Relaxed structures from a DFT study of CHCO adsorbed on Mo(321)

They can include metastable forms and reference structures, such as a clean host or a free molecule. Learned potentials proposed many of the starting structures, and made any amorphous part.

A slab (C2HMo66O), relaxed in rev-vdW-DF2 with the first 30 atoms held:
70
Lattice="9.9571 0 0 -1.9914 11.1768 0 0 0 22.5" pbc="T T F"
Mo 0 0 6
Mo 7.966 1.863 6
Mo 5.974 3.726 6
Mo 3.983 5.588 6
Mo 1.991 7.451 6
Mo 0 9.314 6
Mo 2.987 0.532 6.841
Mo 0.996 2.395 6.841
Mo 8.961 4.258 6.841
Mo 6.97 6.121 6.841
Mo 4.978 7.983 6.841
Mo 2.987 9.846 6.841
Mo 5.974 1.065 7.683
Mo 3.983 2.927 7.683
Mo 1.991 4.79 7.683
Mo 0 6.653 7.683
Mo 7.966 8.516 7.683
Mo 5.974 10.379 7.683
Mo 8.961 1.597 8.525
Mo 6.97 3.46 8.525
Mo 4.978 5.322 8.525
Mo 2.987 7.185 8.525
Mo 0.996 9.048 8.525
Mo -0.996 10.911 8.525
Mo 3.983 0.266 9.366
Mo 1.991 2.129 9.366
Mo 0 3.992 9.366
Mo 7.966 5.854 9.366
Mo 5.974 7.717 9.366
Mo 3.983 9.58 9.366
Mo 6.985 0.79 10.207
Mo 4.995 2.661 10.234
Mo 3.006 4.508 10.203
Mo 1.022 6.374 10.222
Mo -0.972 8.248 10.206
Mo 6.984 10.101 10.211
Mo 0.036 1.3 11.058
Mo 8.009 3.175 11.071
Mo 6.017 5.034 11.077
Mo 4.024 6.883 11.078
Mo 2.035 8.756 11.069
Mo 0.037 10.616 11.068
Mo 3.018 1.832 11.892
Mo 1.034 3.704 11.91
Mo -0.941 5.58 11.887
Mo 7.009 7.418 11.912
Mo 5.014 9.303 11.897
Mo 3.007 11.156 11.928
Mo 7.987 0.525 12.768
Mo 6.019 2.382 12.763
Mo 3.963 4.246 12.808
Mo 2.012 6.112 12.771
Mo 0.032 7.972 12.768
Mo 7.989 9.829 12.757
Mo 0.996 1.044 13.49
Mo 8.961 2.925 13.461
Mo 4.977 6.7 13.528
Mo 2.967 8.527 13.483
Mo 0.938 10.391 13.505
Mo 6.947 4.763 13.56
Mo 1.89 3.401 14.225
Mo -0.064 5.325 14.21
Mo 7.97 7.183 14.223
Mo 5.973 9.043 14.222
Mo 3.955 10.847 14.224
Mo 3.957 1.575 14.316
C 5.35 3.502 14.63
C 5.027 4.905 14.735
O 5.041 2.652 15.641
H 4.682 5.213 15.737

A slab (C2HMo66O), relaxed in rev-vdW-DF2 with the first 30 atoms held:
70
Lattice="9.9571 0 0 -1.9914 11.1768 0 0 0 22.5" pbc="T T F"
Mo 0 0 6
Mo 7.966 1.863 6
Mo 5.974 3.726 6
Mo 3.983 5.588 6
Mo 1.991 7.451 6
Mo 0 9.314 6
Mo 2.987 0.532 6.841
Mo 0.996 2.395 6.841
Mo 8.961 4.258 6.841
Mo 6.97 6.121 6.841
Mo 4.978 7.983 6.841
Mo 2.987 9.846 6.841
Mo 5.974 1.065 7.683
Mo 3.983 2.927 7.683
Mo 1.991 4.79 7.683
Mo 0 6.653 7.683
Mo 7.966 8.516 7.683
Mo 5.974 10.379 7.683
Mo 8.961 1.597 8.525
Mo 6.97 3.46 8.525
Mo 4.978 5.322 8.525
Mo 2.987 7.185 8.525
Mo 0.996 9.048 8.525
Mo -0.996 10.911 8.525
Mo 3.983 0.266 9.366
Mo 1.991 2.129 9.366
Mo 0 3.992 9.366
Mo 7.966 5.854 9.366
Mo 5.974 7.717 9.366
Mo 3.983 9.58 9.366
Mo 6.987 0.784 10.21
Mo 4.998 2.656 10.218
Mo 3.009 4.512 10.224
Mo 1.016 6.384 10.207
Mo -0.975 8.245 10.214
Mo 6.991 10.109 10.223
Mo 0.025 1.31 11.037
Mo 8.008 3.161 11.072
Mo 6.013 5.034 11.065
Mo 4.017 6.888 11.069
Mo 2.023 8.766 11.072
Mo 0.037 10.625 11.083
Mo 3.013 1.86 11.915
Mo 1.012 3.712 11.882
Mo -0.957 5.571 11.895
Mo 7.002 7.422 11.896
Mo 5.008 9.283 11.901
Mo 3.017 11.163 11.915
Mo 6.064 2.407 12.745
Mo 8.007 0.513 12.773
Mo 4.002 4.232 12.802
Mo 2.019 6.087 12.766
Mo 0.016 7.986 12.765
Mo 7.977 9.829 12.751
Mo 0.964 1.074 13.507
Mo 8.984 2.951 13.467
Mo 6.937 4.822 13.487
Mo 4.94 6.648 13.483
Mo 2.96 8.545 13.479
Mo 0.961 10.379 13.572
Mo 4.017 1.53 14.204
Mo -0.019 5.34 14.233
Mo 7.93 7.154 14.207
Mo 5.942 9.012 14.208
Mo 3.99 10.89 14.225
Mo 1.919 3.595 14.382
C 2.298 0.343 15.334
C 2.117 1.73 15.408
H 0.189 10.911 16.244
O 1.897 2.694 16.273

A slab (C2HMo66O), relaxed in rev-vdW-DF2 with the first 30 atoms held:
70
Lattice="9.9571 0 0 -1.9914 11.1768 0 0 0 22.5" pbc="T T F"
Mo 0 0 6
Mo 7.966 1.863 6
Mo 5.974 3.726 6
Mo 3.983 5.588 6
Mo 1.991 7.451 6
Mo 0 9.314 6
Mo 2.987 0.532 6.841
Mo 0.996 2.395 6.841
Mo 8.961 4.258 6.841
Mo 6.97 6.121 6.841
Mo 4.978 7.983 6.841
Mo 2.987 9.846 6.841
Mo 5.974 1.065 7.683
Mo 3.983 2.927 7.683
Mo 1.991 4.79 7.683
Mo 0 6.653 7.683
Mo 7.966 8.516 7.683
Mo 5.974 10.379 7.683
Mo 8.961 1.597 8.525
Mo 6.97 3.46 8.525
Mo 4.978 5.322 8.525
Mo 2.987 7.185 8.525
Mo 0.996 9.048 8.525
Mo -0.996 10.911 8.525
Mo 3.983 0.266 9.366
Mo 1.991 2.129 9.366
Mo 0 3.992 9.366
Mo 7.966 5.854 9.366
Mo 5.974 7.717 9.366
Mo 3.983 9.58 9.366
Mo 6.995 0.797 10.21
Mo 4.996 2.656 10.214
Mo 3.006 4.525 10.216
Mo 1.004 6.391 10.223
Mo -0.99 8.24 10.184
Mo 6.99 10.113 10.229
Mo 0.045 1.305 11.066
Mo 8.006 3.164 11.07
Mo 6.014 5.033 11.072
Mo 4.026 6.906 11.07
Mo 2.034 8.753 11.067
Mo 0.042 10.61 11.084
Mo 3.02 1.854 11.903
Mo 1.028 3.703 11.905
Mo -0.977 5.572 11.917
Mo 6.997 7.447 11.876
Mo 5.037 9.293 11.882
Mo 3.027 11.136 11.914
Mo 7.98 0.538 12.783
Mo 5.985 2.375 12.759
Mo 4.015 4.249 12.774
Mo 2.058 6.055 12.764
Mo 0.003 7.974 12.772
Mo 7.99 9.818 12.763
Mo 0.963 1.083 13.491
Mo 8.911 2.887 13.482
Mo 6.965 4.824 13.479
Mo 4.984 6.683 13.486
Mo 2.944 8.515 13.55
Mo 0.977 10.458 13.521
Mo 3.98 1.589 14.218
Mo 1.947 3.46 14.24
Mo 0.059 5.31 14.249
Mo 5.957 9 14.22
Mo 3.963 10.9 14.221
Mo 7.854 7.203 14.355
C 1.122 8.516 14.742
C 0.415 7.293 14.856
H 0.765 9.3 15.472
O -0.573 6.952 15.753

A slab (C2HMo66O), relaxed in rev-vdW-DF2 with the first 30 atoms held:
70
Lattice="9.9571 0 0 -1.9914 11.1768 0 0 0 22.5" pbc="T T F"
Mo 0 0 6
Mo 7.966 1.863 6
Mo 5.974 3.726 6
Mo 3.983 5.588 6
Mo 1.991 7.451 6
Mo 0 9.314 6
Mo 2.987 0.532 6.841
Mo 0.996 2.395 6.841
Mo 8.961 4.258 6.841
Mo 6.97 6.121 6.841
Mo 4.978 7.983 6.841
Mo 2.987 9.846 6.841
Mo 5.974 1.065 7.683
Mo 3.983 2.927 7.683
Mo 1.991 4.79 7.683
Mo 0 6.653 7.683
Mo 7.966 8.516 7.683
Mo 5.974 10.379 7.683
Mo 8.961 1.597 8.525
Mo 6.97 3.46 8.525
Mo 4.978 5.322 8.525
Mo 2.987 7.185 8.525
Mo 0.996 9.048 8.525
Mo -0.996 10.911 8.525
Mo 3.983 0.266 9.366
Mo 1.991 2.129 9.366
Mo 0 3.992 9.366
Mo 7.966 5.854 9.366
Mo 5.974 7.717 9.366
Mo 3.983 9.58 9.366
Mo 6.982 0.797 10.212
Mo 4.976 2.658 10.16
Mo 3.006 4.521 10.218
Mo 1.016 6.384 10.218
Mo -0.974 8.24 10.219
Mo 6.991 10.106 10.212
Mo 0.045 1.317 11.066
Mo 8.005 3.154 11.074
Mo 6.012 5.025 11.071
Mo 4.021 6.895 11.066
Mo 2.035 8.757 11.079
Mo 0.045 10.619 11.072
Mo 5.017 0.003 11.925
Mo 3.007 1.866 11.882
Mo 1.032 3.723 11.903
Mo -0.959 5.547 11.91
Mo 7.006 7.423 11.906
Mo 5.019 9.292 11.915
Mo 5.954 2.401 12.738
Mo 8.067 0.506 12.766
Mo 3.99 4.237 12.772
Mo 2.007 6.129 12.783
Mo 0.018 7.958 12.772
Mo 8.015 9.815 12.779
Mo 1.035 1.081 13.474
Mo 6.92 4.828 13.496
Mo 4.944 6.677 13.489
Mo 2.949 8.528 13.482
Mo 1.023 10.422 13.49
Mo 8.891 2.888 13.563
Mo 1.984 3.413 14.243
Mo -0.039 5.283 14.218
Mo 7.949 7.133 14.225
Mo 5.96 9.003 14.223
Mo 4.063 10.99 14.248
Mo 3.859 1.682 14.354
C 6.466 1.916 14.76
C 7.793 1.381 14.859
O 5.489 1.594 15.678
H 8.202 1.025 15.817

A slab (C2HMo66O), relaxed in rev-vdW-DF2 with the first 30 atoms held:
70
Lattice="9.9571 0 0 -1.9914 11.1768 0 0 0 22.5" pbc="T T F"
Mo 0 0 6
Mo 7.966 1.863 6
Mo 5.974 3.726 6
Mo 3.983 5.588 6
Mo 1.991 7.451 6
Mo 0 9.314 6
Mo 2.987 0.532 6.841
Mo 0.996 2.395 6.841
Mo 8.961 4.258 6.841
Mo 6.97 6.121 6.841
Mo 4.978 7.983 6.841
Mo 2.987 9.846 6.841
Mo 5.974 1.065 7.683
Mo 3.983 2.927 7.683
Mo 1.991 4.79 7.683
Mo 0 6.653 7.683
Mo 7.966 8.516 7.683
Mo 5.974 10.379 7.683
Mo 8.961 1.597 8.525
Mo 6.97 3.46 8.525
Mo 4.978 5.322 8.525
Mo 2.987 7.185 8.525
Mo 0.996 9.048 8.525
Mo -0.996 10.911 8.525
Mo 3.983 0.266 9.366
Mo 1.991 2.129 9.366
Mo 0 3.992 9.366
Mo 7.966 5.854 9.366
Mo 5.974 7.717 9.366
Mo 3.983 9.58 9.366
Mo 0.992 6.385 10.148
Mo 6.99 0.792 10.22
Mo 5.006 2.652 10.216
Mo 3 4.52 10.203
Mo -0.981 8.253 10.226
Mo 6.992 10.109 10.215
Mo 0.044 1.306 11.079
Mo 8.013 3.177 11.075
Mo 6.018 5.039 11.075
Mo 4.021 6.902 11.079
Mo 2.021 8.752 11.065
Mo 0.039 10.62 11.067
Mo 3.03 1.831 11.901
Mo 1.03 3.711 11.916
Mo -0.962 5.59 11.88
Mo 7.014 7.425 11.899
Mo 5.017 9.274 11.923
Mo 3.022 11.139 11.91
Mo 1.991 6.12 12.688
Mo 7.998 0.518 12.76
Mo 6.008 2.384 12.781
Mo 4.027 4.209 12.751
Mo 0.017 7.981 12.756
Mo 7.976 9.837 12.789
Mo 0.985 1.1 13.491
Mo 8.967 2.984 13.49
Mo 6.976 4.819 13.493
Mo 0.971 10.398 13.485
Mo 4.92 6.649 13.576
Mo 2.973 8.538 13.623
Mo 3.953 1.588 14.238
Mo 2.055 3.459 14.241
Mo 7.972 7.142 14.222
Mo 5.976 9.035 14.226
Mo 3.976 10.883 14.213
Mo -0.033 5.344 14.301
C 2.488 6.078 14.75
C 3.432 7.01 15.179
O 1.757 5.21 15.54
H 3.653 7.186 16.242
